Relaxed structures: Ti2TaSn

In Ti2TaSn, every Ti atom was replaced by V, Zr or Hf. Each began in the structure of Ti2TaSn, and the atoms and the lattice relaxed within its symmetry.

Ti2TaSn (Cmcm), relaxed in MS0 (VASP):
{"group": "Cmcm", "cell": {"a": 6.215, "b": 9.645, "c": 4.725}, "sites": [["Sn", "4c", 0, 0.1569, 0.25], ["Ta", "4c", 0, 0.3683, 0.75], ["Ti", "8g", 0.2475, 0.1035, 0.75]]}

Ti2TaSn (Cmcm), relaxed in HISS (our DFT code):
{"group": "Cmcm", "cell": {"a": 6.221, "b": 9.593, "c": 4.717}, "sites": [["Sn", "4c", 0, 0.1598, 0.25], ["Ta", "4c", 0, 0.3685, 0.75], ["Ti", "8g", 0.2433, 0.1022, 0.75]]}

Ti2TaSn (Cmcm), relaxed in rev-vdW-DF2 (CP2K):
{"group": "Cmcm", "cell": {"a": 6.313, "b": 9.715, "c": 4.743}, "sites": [["Sn", "4c", 0, 0.1571, 0.25], ["Ta", "4c", 0, 0.3715, 0.75], ["Ti", "8g", 0.2487, 0.1028, 0.75]]}

V2TaSn (Cmcm), relaxed in PBEsol (our DFT code):
{"group": "Cmcm", "cell": {"a": 6.064, "b": 9.286, "c": 4.513}, "sites": [["Sn", "4c", 0, 0.1494, 0.25], ["Ta", "4c", 0, 0.3689, 0.75], ["V", "8g", 0.2428, 0.3985, 0.25]]}

V2TaSn (Cmcm), relaxed in HISS (our DFT code):
{"group": "Cmcm", "cell": {"a": 6.119, "b": 9.301, "c": 4.491}, "sites": [["Sn", "4c", 0, 0.151, 0.25], ["Ta", "4c", 0, 0.3687, 0.75], ["V", "8g", 0.2417, 0.3992, 0.25]]}

V2TaSn (Cmcm), relaxed in HSE06 (our DFT code):
{"group": "Cmcm", "cell": {"a": 6.1, "b": 9.352, "c": 4.513}, "sites": [["Sn", "4c", 0, 0.1511, 0.25], ["Ta", "4c", 0, 0.3687, 0.75], ["V", "8g", 0.2414, 0.4003, 0.25]]}

Zr2TaSn (Cmcm), relaxed in PBEsol (our DFT code):
{"group": "Cmcm", "cell": {"a": 6.552, "b": 10.019, "c": 4.966}, "sites": [["Sn", "4c", 0, 0.1591, 0.25], ["Ta", "4c", 0, 0.369, 0.75], ["Zr", "8g", 0.2432, 0.1049, 0.75]]}

Zr2TaSn (Cmcm), relaxed in HISS (our DFT code):
{"group": "Cmcm", "cell": {"a": 6.651, "b": 10.069, "c": 4.971}, "sites": [["Sn", "4c", 0, 0.1622, 0.25], ["Ta", "4c", 0, 0.3681, 0.75], ["Zr", "8g", 0.2408, 0.1047, 0.75]]}

Zr2TaSn (Cmcm), relaxed in HSE06 (our DFT code):
{"group": "Cmcm", "cell": {"a": 6.644, "b": 10.087, "c": 4.983}, "sites": [["Sn", "4c", 0, 0.1614, 0.25], ["Ta", "4c", 0, 0.3685, 0.75], ["Zr", "8g", 0.2419, 0.1047, 0.75]]}

Hf2TaSn (Cmcm), relaxed in PBEsol (our DFT code):
{"group": "Cmcm", "cell": {"a": 6.483, "b": 10.014, "c": 4.918}, "sites": [["Hf", "8g", 0.2471, 0.1034, 0.75], ["Sn", "4c", 0, 0.1581, 0.25], ["Ta", "4c", 0, 0.3661, 0.75]]}

Hf2TaSn (Cmcm), relaxed in r2SCAN+SOC (our DFT code):
{"group": "Cmcm", "cell": {"a": 6.536, "b": 10.083, "c": 4.949}, "sites": [["Hf", "8g", 0.2466, 0.1039, 0.75], ["Sn", "4c", 0, 0.1583, 0.25], ["Ta", "4c", 0, 0.3657, 0.75]]}

Hf2TaSn (Cmcm), relaxed in MS0 (VASP):
{"group": "Cmcm", "cell": {"a": 6.465, "b": 10.022, "c": 4.921}, "sites": [["Hf", "8g", 0.2486, 0.1038, 0.75], ["Sn", "4c", 0, 0.1571, 0.25], ["Ta", "4c", 0, 0.366, 0.75]]}

Hf2TaSn (Cmcm), relaxed in HISS (our DFT code):
{"group": "Cmcm", "cell": {"a": 6.55, "b": 10.058, "c": 4.949}, "sites": [["Hf", "8g", 0.2453, 0.104, 0.75], ["Sn", "4c", 0, 0.1596, 0.25], ["Ta", "4c", 0, 0.3652, 0.75]]}

Hf2TaSn (Cmcm), relaxed in HSE06 (our DFT code):
{"group": "Cmcm", "cell": {"a": 6.557, "b": 10.095, "c": 4.957}, "sites": [["Hf", "8g", 0.2469, 0.1039, 0.75], ["Sn", "4c", 0, 0.1587, 0.25], ["Ta", "4c", 0, 0.3653, 0.75]]}

V2TaSn (Cmcm), held on the lattice of Ti2TaSn, relaxed in r2SCAN (our DFT code):
{"group": "Cmcm", "cell": {"a": 6.259, "b": 9.67, "c": 4.729}, "sites": [["Sn", "4c", 0, 0.1527, 0.25], ["Ta", "4c", 0, 0.371, 0.75], ["V", "8g", 0.2376, 0.4027, 0.25]]}

V2TaSn (Cmcm), held on the lattice of Ti2TaSn, relaxed in PBEsol (our DFT code):
{"group": "Cmcm", "cell": {"a": 6.207, "b": 9.59, "c": 4.693}, "sites": [["Sn", "4c", 0, 0.1517, 0.25], ["Ta", "4c", 0, 0.3711, 0.75], ["V", "8g", 0.2382, 0.4019, 0.25]]}

V2TaSn (Cmcm), held on the lattice of Ti2TaSn, relaxed in HISS (our DFT code):
{"group": "Cmcm", "cell": {"a": 6.221, "b": 9.594, "c": 4.717}, "sites": [["Sn", "4c", 0, 0.1521, 0.25], ["Ta", "4c", 0, 0.372, 0.75], ["V", "8g", 0.2341, 0.4016, 0.25]]}

V2TaSn (Cmcm), held on the lattice of Ti2TaSn, relaxed in HSE06 (our DFT code):
{"group": "Cmcm", "cell": {"a": 6.239, "b": 9.643, "c": 4.722}, "sites": [["Sn", "4c", 0, 0.1525, 0.25], ["Ta", "4c", 0, 0.3709, 0.75], ["V", "8g", 0.2332, 0.4039, 0.25]]}
